Crystal record: Ba2Pt2Ga2SnPbGe2 (C2)

Ba2Pt2Ga2SnPbGe2 was modelled from BaPtGaSn2 (I4mm; itself a constructed crystal) by making a 1 + 1 superlattice of Sn and Ge (110) planes (on the ordered crystal's own axes), then replacing 50% of the Sn by Pb in an ordered pattern.

Method
We optimised the atoms and lattice with plane-wave r2SCAN in our DFT code, keeping the symmetry. For comparison we relaxed it with the hybrid HSE06 (our DFT code), PBEsol (our DFT code) and the machine-learned potential PET-OMAD-S.

Computing times, on virtual CPUs of a shared AMD EPYC server
Method | k-points | One run
r2SCAN (our DFT code) | 6×6×5 | 4.1 min on 1 CPU
PBEsol (our DFT code) | 6×6×5 | 2.3 min on 1 CPU
LAK (VASP) | 6×6×5 | not given
TM (VASP) | 6×6×5 | not given
HSE06 (our DFT code) | 6×6×5 | 2.5 min on 8 CPUs
HSE12s (our DFT code) | 6×6×5 | 3 min on 8 CPUs
PET-OMAD-S | n/a | under 1 s on 1 CPU
One run is the wall time to compute the 10-atom cell from scratch, at fixed geometry with those k-points, plus any analysis of its bands, orbitals and charges, which differs between methods.

HSE06 tends to make a metal's bands too wide and its moments too large, so a GGA is often nearer to measurement. The density of states is a broadened average over interpolated bands, and can be 20% or more from the value at the Fermi level itself.

Structure
The crystal is monoclinic (C2). Its primitive cell in extended XYZ format, in Å:
10
Lattice="6.2793 0.0656 0.0194 -2.7745 5.6335 0.0194 0.0205 0.0333 6.7333" pbc="T T T"
Ga 2.563 2.304 0.117
Ga -1.911 5.173 3.289
Ge 3.097 0.071 1.693
Ge 4.872 2.906 1.712
Pb 4.872 2.929 5.079
Sn 3.145 0.064 5.06
Ba 3.496 5.693 0.094
Ba 1.764 2.877 3.331
Pt 0.474 3.683 0.219
Pt 4.968 0.847 3.186

Properties
Property | r2SCAN | HSE06 | PBEsol | PET-OMAD-S
Formation energy (eV/atom) | −0.677 | −0.687 | −0.657 | −0.632
Volume per atom (Å³) | 23.94 | 23.88 | 23.30 | 23.34
Bulk modulus (GPa) | 69 | n/a | 71 | 69
Density of states within 0.4 eV of E_F (states/eV per atom) | 0.36 | 0.30 | 0.37 | n/a
Shear modulus (GPa) | 35 | n/a | 36 | 31
Debye temperature from elasticity (K) | 231 | n/a | 232 | 214

It has no band gap in r2SCAN. It has none in HSE06 or HSE12s either.

Stability
At 0 K, PBEsol finds no imaginary vibration at the zone centre.